Relaxed crystal structures

Hf4Al3 (P6/mmm), relaxed in r2SCAN+rVV10:
{"group": "P6/mmm", "cell": {"a": 5.325, "c": 5.389}, "sites": [["Hf", "2c", "1/3", "2/3", 0], ["Hf", "2e", 0, 0, 0.24], ["Al", "3g", 0.5, 0, 0.5]]}

HfAl (Cmcm), relaxed in r2SCAN+rVV10:
{"group": "Cmcm", "cell": {"a": 3.238, "b": 10.802, "c": 4.264}, "sites": [["Hf", "4c", 0, 0.1629, 0.25], ["Al", "4c", 0, 0.4299, 0.25]]}

HfAl (Cmcm), relaxed in PBEsol:
{"group": "Cmcm", "cell": {"a": 3.214, "b": 10.798, "c": 4.264}, "sites": [["Hf", "4c", 0, 0.164, 0.25], ["Al", "4c", 0, 0.4298, 0.25]]}

HfAl3 (I4/mmm), relaxed in r2SCAN+rVV10:
{"group": "I4/mmm", "cell": {"a": 3.914, "c": 8.842}, "sites": [["Hf", "2a", 0, 0, 0], ["Al", "2b", 0, 0, 0.5], ["Al", "4d", 0, 0.5, 0.25]]}

Hf2Al3 (Fdd2), relaxed in r2SCAN+rVV10:
{"group": "Fdd2", "cell": {"a": 9.472, "b": 13.734, "c": 5.484}, "sites": [["Hf", "16b", 0.0664, 0.1971, 0], ["Al", "8a", 0, 0, 0.1345], ["Al", "16b", 0.0679, 0.1146, 0.5087]]}

Hf3Al (P63/mmc), relaxed in r2SCAN+rVV10:
{"group": "P6_3/mmc", "cell": {"a": 6.116, "c": 4.956}, "sites": [["Hf", "6h", 0.8295, 0.659, 0.25], ["Al", "2c", "1/3", "2/3", 0.25]]}

Hf3Al2 (P42/mnm), relaxed in r2SCAN+rVV10:
{"group": "P4_2/mnm", "cell": {"a": 7.526, "c": 6.859}, "sites": [["Hf", "4d", 0, 0.5, 0.25], ["Hf", "4f", 0.1545, 0.1545, 0], ["Hf", "4g", 0.2978, 0.7022, 0], ["Al", "8j", 0.3787, 0.3787, 0.2098]]}

HfAl2 (P63/mmc), relaxed in r2SCAN+rVV10:
{"group": "P6_3/mmc", "cell": {"a": 5.223, "c": 8.628}, "sites": [["Hf", "4f", "1/3", "2/3", 0.0643], ["Al", "2a", 0, 0, 0], ["Al", "6h", 0.8291, 0.6582, 0.25]]}

Hf2Al (I4/mcm), relaxed in r2SCAN+rVV10:
{"group": "I4/mcm", "cell": {"a": 6.794, "c": 5.219}, "sites": [["Hf", "8h", 0.1512, 0.6512, 0], ["Al", "4a", 0, 0, 0.25]]}

Hf5Al3 (P63/mcm), relaxed in r2SCAN+rVV10:
{"group": "P6_3/mcm", "cell": {"a": 8.072, "c": 5.658}, "sites": [["Hf", "4d", "1/3", "2/3", 0], ["Hf", "6g", 0.2385, 0, 0.25], ["Al", "6g", 0.6035, 0, 0.25]]}
